Relaxed structures: P21/m ZrSe3(001) on Pnma CaZrO3(010)

3 cells of ZrSe3(001) on 2 of CaZrO3(010), with [100] along [001]; the film is strained by +2.9% and +2.2% in the plane and −0.7% along its normal. The learned potential PET-MAD placed the film on the substrate, for up to three pairs of terminations. DFT then relaxed up to 6 Å on each side of the interface, with the rest of the substrate held and the rest of the film rigid, and the same atoms of each slab alone.

The interface (20 Ca, 60 O, 54 Se and 38 Zr atoms), relaxed in r2SCAN+rVV10:
172
Lattice="5.572 0 0 0 11.5311 0 0 0 60.48" pbc="T T F"
O 3.321 2.58 7.295
O 5.037 5.459 7.296
O 3.321 8.345 7.295
O 5.037 11.225 7.296
Ca 2.929 0.346 7.474
Ca 5.432 3.229 7.475
Ca 2.929 6.112 7.474
Ca 5.432 8.995 7.475
O 1.045 1.763 8.815
O 1.741 4.645 8.813
O 1.045 7.529 8.815
O 1.741 10.41 8.813
Zr 0.021 0.01 9.231
Zr 2.767 2.892 9.231
Zr 0.021 5.776 9.231
Zr 2.767 8.657 9.231
O 3.823 1.065 9.654
O 4.538 3.946 9.651
O 3.823 6.83 9.654
O 4.538 9.712 9.651
O 0.596 0.247 11.273
Ca 5.514 2.579 11.279
O 2.19 3.131 11.273
Ca 2.843 5.461 11.279
O 0.596 6.013 11.273
Ca 5.514 8.345 11.279
O 2.19 8.896 11.273
Ca 2.843 11.227 11.279
O 3.882 1.151 12.803
O 4.475 4.034 12.803
O 3.882 6.916 12.803
O 4.475 9.799 12.803
Zr 0 0 13.257
Zr 2.786 2.883 13.257
Zr 0 5.766 13.257
Zr 2.786 8.648 13.257
O 1.096 1.732 13.711
O 1.69 4.615 13.711
O 1.096 7.497 13.711
O 1.69 10.38 13.711
Ca 2.711 0.302 15.257
O 3.383 2.644 15.257
Ca 0.075 3.185 15.257
O 4.975 5.527 15.257
Ca 2.711 6.067 15.257
O 3.383 8.409 15.257
Ca 0.075 8.95 15.257
O 4.975 11.292 15.257
O 1.096 1.732 16.802
O 1.69 4.615 16.802
O 1.096 7.497 16.802
O 1.69 10.38 16.802
Zr 0 0 17.256
Zr 2.786 2.883 17.256
Zr 0 5.766 17.256
Zr 2.786 8.648 17.256
O 3.882 1.151 17.711
O 4.475 4.034 17.711
O 3.882 6.916 17.711
O 4.475 9.799 17.711
O 0.597 0.239 19.256
Ca 5.497 2.581 19.256
O 2.189 3.122 19.256
Ca 2.861 5.464 19.256
O 0.597 6.004 19.256
Ca 5.497 8.346 19.256
O 2.189 8.887 19.256
Ca 2.861 11.229 19.256
O 3.911 1.177 20.76
O 4.445 4.061 20.766
O 3.915 6.947 20.762
O 4.446 9.828 20.758
Zr 2.779 2.863 21.235
Zr 0.005 5.748 21.232
Zr 2.789 8.636 21.241
Zr 0 11.515 21.242
O 1.105 1.714 21.727
O 1.675 4.598 21.722
O 1.122 7.476 21.732
O 1.671 10.358 21.737
O 3.399 2.642 23.239
O 4.949 5.559 23.241
O 3.421 8.429 23.26
O 4.946 11.284 23.255
Ca 2.642 0.246 23.382
Ca 0.128 3.133 23.37
Ca 2.646 6.027 23.355
Ca 0.156 8.899 23.365
O 1.191 1.578 24.803
O 1.594 4.467 24.774
O 1.207 7.339 24.803
O 1.583 10.216 24.823
Zr 2.893 2.897 25.148
Zr 5.463 5.776 25.148
Zr 5.452 0.007 25.177
Zr 2.909 8.655 25.182
O 4.523 3.969 25.516
O 3.845 1.115 25.573
O 3.869 6.863 25.608
O 4.485 9.772 25.658
Se 0.254 0.471 28.223
Se 2.537 4.264 28.202
Se 0.21 8.139 28.325
Se 2.554 8.211 28.264
Se 2.597 0.452 28.385
Se 0.194 4.367 28.355
Zr 1.389 2.398 29.901
Zr 1.43 6.244 29.898
Zr 1.372 10.084 29.916
Se 4.179 2.398 30.833
Se 4.188 6.24 30.831
Se 4.174 10.084 30.841
Se 1.378 0.482 31.867
Se 1.411 4.32 31.857
Se 1.406 8.153 31.864
Zr 4.182 0.475 32.789
Zr 4.182 4.319 32.789
Zr 4.182 8.162 32.789
Se 5.36 2.315 34.397
Se 3.028 2.475 34.435
Se 5.36 6.159 34.397
Se 3.028 6.319 34.435
Se 5.36 10.002 34.397
Se 3.028 10.163 34.435
Se 1.276 0.394 37.637
Se 1.276 4.237 37.637
Se 1.276 8.081 37.637
Se 4.515 0.557 37.681
Se 4.515 4.401 37.681
Se 4.515 8.245 37.681
Zr 0.124 2.4 39.288
Zr 0.124 6.243 39.288
Zr 0.124 10.087 39.288
Se 2.907 2.396 40.224
Se 2.907 6.24 40.224
Se 2.907 10.083 40.224
Se 0.128 0.477 41.244
Se 0.128 4.32 41.244
Se 0.128 8.164 41.244
Zr 2.913 0.475 42.182
Zr 2.913 4.319 42.182
Zr 2.913 8.162 42.182
Se 4.091 2.315 43.79
Se 1.759 2.475 43.829
Se 4.091 6.159 43.79
Se 1.759 6.319 43.829
Se 4.091 10.002 43.79
Se 1.759 10.163 43.829
Se 0.007 0.394 47.03
Se 0.007 4.237 47.03
Se 0.007 8.081 47.03
Se 3.246 0.557 47.075
Se 3.246 4.401 47.075
Se 3.246 8.245 47.075
Zr 4.427 2.4 48.681
Zr 4.427 6.243 48.681
Zr 4.427 10.087 48.681
Se 1.641 2.399 49.627
Se 1.641 6.243 49.627
Se 1.641 10.086 49.627
Se 4.427 0.479 50.629
Se 4.427 4.323 50.629
Se 4.427 8.167 50.629
Zr 1.633 0.478 51.586
Zr 1.633 4.321 51.586
Zr 1.633 8.165 51.586
Se 0.46 2.388 53.192
Se 2.799 2.407 53.202
Se 0.46 6.232 53.192
Se 2.799 6.251 53.202
Se 0.46 10.076 53.192
Se 2.799 10.094 53.202

The strained slab of P21/m ZrSe3(001) alone (54 Se and 18 Zr atoms), relaxed in r2SCAN+rVV10:
72
Lattice="5.572 0 0 0 11.5311 0 0 0 38.4" pbc="T T F"
Se 0.223 0.477 6.756
Se 2.57 0.473 6.755
Se 0.221 4.321 6.758
Se 2.568 4.316 6.753
Se 0.221 8.164 6.758
Se 2.568 8.16 6.753
Zr 1.397 2.397 8.365
Zr 1.397 6.24 8.365
Zr 1.397 10.084 8.365
Se 4.181 2.397 9.301
Se 4.181 6.24 9.301
Se 4.181 10.084 9.3
Se 1.397 0.475 10.325
Se 1.397 4.319 10.325
Se 1.397 8.162 10.325
Zr 4.181 0.475 11.255
Zr 4.181 4.318 11.255
Zr 4.181 8.162 11.255
Se 5.36 2.315 12.863
Se 3.027 2.475 12.902
Se 5.36 6.159 12.863
Se 3.027 6.319 12.902
Se 5.36 10.002 12.863
Se 3.027 10.162 12.902
Se 1.275 0.394 16.103
Se 4.514 0.557 16.148
Se 1.275 4.237 16.103
Se 4.514 4.401 16.148
Se 1.275 8.081 16.103
Se 4.514 8.245 16.148
Zr 0.123 2.4 17.754
Zr 0.123 6.243 17.754
Zr 0.123 10.087 17.754
Se 2.906 2.396 18.69
Se 2.906 6.239 18.69
Se 2.906 10.083 18.69
Se 0.127 0.476 19.71
Se 0.127 4.32 19.71
Se 0.127 8.164 19.71
Zr 2.912 0.475 20.648
Zr 2.912 4.318 20.648
Zr 2.912 8.162 20.648
Se 4.091 2.315 22.256
Se 1.758 2.475 22.295
Se 4.091 6.159 22.256
Se 1.758 6.319 22.295
Se 4.091 10.002 22.256
Se 1.758 10.162 22.295
Se 0.006 0.394 25.496
Se 3.245 0.557 25.541
Se 0.006 4.237 25.496
Se 3.245 4.401 25.541
Se 0.006 8.081 25.496
Se 3.245 8.245 25.541
Zr 4.426 2.4 27.147
Zr 4.426 6.243 27.147
Zr 4.426 10.087 27.147
Se 1.64 2.399 28.093
Se 1.64 6.242 28.093
Se 1.64 10.086 28.093
Se 4.426 0.479 29.095
Se 4.426 4.323 29.095
Se 4.426 8.167 29.095
Zr 1.632 0.477 30.052
Zr 1.632 4.321 30.052
Zr 1.632 8.165 30.052
Se 0.459 2.388 31.658
Se 2.798 2.407 31.668
Se 0.459 6.232 31.658
Se 2.798 6.25 31.668
Se 0.459 10.076 31.658
Se 2.798 10.094 31.668

The interface (20 Ca, 60 O, 54 Se and 38 Zr atoms), relaxed in r2SCAN+rVV10:
172
Lattice="5.572 0 0 0 11.5311 0 0 0 60.48" pbc="T T F"
O 3.847 1.101 7.15
O 4.512 3.982 7.147
O 3.847 6.866 7.15
O 4.512 9.748 7.147
Zr 5.446 0.007 7.573
Zr 2.91 2.891 7.573
Zr 5.446 5.772 7.573
Zr 2.91 8.656 7.573
O 1.19 1.575 7.929
O 1.596 4.459 7.928
O 1.19 7.341 7.929
O 1.596 10.224 7.928
Ca 2.647 0.253 9.368
Ca 0.138 3.136 9.369
Ca 2.647 6.018 9.368
Ca 0.138 8.901 9.369
O 3.409 2.646 9.485
O 4.949 5.529 9.485
O 3.409 8.411 9.485
O 4.949 11.294 9.485
O 1.104 1.714 11.008
O 1.682 4.597 11.008
O 1.104 7.48 11.008
O 1.682 10.362 11.008
Zr 2.782 2.864 11.492
Zr 0.004 5.747 11.493
Zr 2.782 8.63 11.492
Zr 0.004 11.513 11.493
O 3.882 1.151 11.936
O 4.475 4.034 11.936
O 3.882 6.916 11.936
O 4.475 9.799 11.936
O 0.597 0.239 13.482
Ca 5.497 2.581 13.482
O 2.189 3.122 13.482
Ca 2.861 5.464 13.482
O 0.597 6.004 13.482
Ca 5.497 8.346 13.482
O 2.189 8.887 13.482
Ca 2.861 11.229 13.482
O 3.882 1.151 15.027
O 4.475 4.034 15.027
O 3.882 6.916 15.027
O 4.475 9.799 15.027
Zr 0 0 15.481
Zr 2.786 2.883 15.481
Zr 0 5.766 15.481
Zr 2.786 8.648 15.481
O 1.096 1.732 15.936
O 1.69 4.615 15.936
O 1.096 7.497 15.936
O 1.69 10.38 15.936
Ca 2.711 0.302 17.481
O 3.383 2.644 17.481
Ca 0.075 3.185 17.481
O 4.975 5.527 17.481
Ca 2.711 6.067 17.481
O 3.383 8.409 17.481
Ca 0.075 8.95 17.481
O 4.975 11.292 17.481
O 1.096 1.732 19.027
O 1.69 4.615 19.027
O 1.096 7.497 19.027
O 1.69 10.38 19.027
Zr 0 0 19.481
Zr 2.786 2.883 19.481
Zr 0 5.766 19.481
Zr 2.786 8.648 19.481
O 3.882 1.151 19.935
O 4.475 4.034 19.935
O 3.882 6.916 19.935
O 4.475 9.799 19.935
O 0.596 0.241 21.474
Ca 5.51 2.578 21.458
O 2.187 3.124 21.467
Ca 2.851 5.463 21.461
O 0.602 6.015 21.468
Ca 5.511 8.35 21.46
O 2.192 8.896 21.475
Ca 2.849 11.23 21.459
O 3.827 1.078 23.074
O 4.531 3.964 23.067
O 3.835 6.848 23.066
O 4.536 9.728 23.078
Zr 0.012 0.019 23.514
Zr 2.773 2.898 23.501
Zr 0.021 5.785 23.5
Zr 2.778 8.67 23.516
O 1.055 1.764 23.932
O 1.738 4.649 23.912
O 1.061 7.527 23.942
O 1.732 10.411 23.955
Ca 2.912 6.118 25.249
Ca 2.899 0.365 25.293
Ca 5.451 3.234 25.264
Ca 5.461 9.013 25.277
O 3.334 2.599 25.431
O 5.029 5.458 25.43
O 3.357 8.342 25.437
O 5.012 11.249 25.443
Se 5.526 2.129 28.322
Se 2.254 5.938 28.344
Se 2.223 9.84 28.3
Se 2.308 2.103 28.457
Se 5.473 5.978 28.467
Se 5.444 9.774 28.463
Zr 1.083 0.194 30.002
Zr 1.099 4.039 30.011
Zr 1.124 7.879 30.005
Se 3.878 0.196 30.935
Se 3.887 4.039 30.937
Se 3.89 7.883 30.935
Se 1.089 2.115 31.962
Se 1.117 5.962 31.968
Se 1.11 9.806 31.959
Zr 3.887 2.118 32.89
Zr 3.887 5.961 32.89
Zr 3.887 9.805 32.89
Se 5.066 0.114 34.498
Se 2.733 0.274 34.537
Se 5.066 3.958 34.498
Se 2.733 4.118 34.537
Se 5.066 7.801 34.498
Se 2.733 7.962 34.537
Se 0.982 2.036 37.738
Se 0.982 5.88 37.738
Se 0.982 9.724 37.738
Se 4.22 2.2 37.783
Se 4.22 6.044 37.783
Se 4.22 9.887 37.783
Zr 5.402 0.199 39.389
Zr 5.402 4.042 39.389
Zr 5.402 7.886 39.389
Se 2.613 0.195 40.326
Se 2.613 4.039 40.326
Se 2.613 7.882 40.326
Se 5.405 2.119 41.346
Se 5.405 5.963 41.346
Se 5.405 9.807 41.346
Zr 2.618 2.118 42.284
Zr 2.618 5.961 42.284
Zr 2.618 9.805 42.284
Se 3.797 0.114 43.892
Se 1.464 0.274 43.931
Se 3.797 3.958 43.892
Se 1.464 4.118 43.931
Se 3.797 7.801 43.892
Se 1.464 7.962 43.931
Se 5.285 2.036 47.132
Se 5.285 5.88 47.132
Se 5.285 9.724 47.132
Se 2.951 2.2 47.177
Se 2.951 6.044 47.177
Se 2.951 9.887 47.177
Zr 4.133 0.199 48.783
Zr 4.133 4.042 48.783
Zr 4.133 7.886 48.783
Se 1.347 0.198 49.729
Se 1.347 4.042 49.729
Se 1.347 7.885 49.729
Se 4.132 2.122 50.731
Se 4.132 5.966 50.731
Se 4.132 9.809 50.731
Zr 1.339 2.12 51.688
Zr 1.339 5.964 51.688
Zr 1.339 9.808 51.688
Se 0.165 0.187 53.294
Se 2.505 0.206 53.303
Se 0.165 4.031 53.294
Se 2.505 4.05 53.303
Se 0.165 7.875 53.294
Se 2.505 7.893 53.303
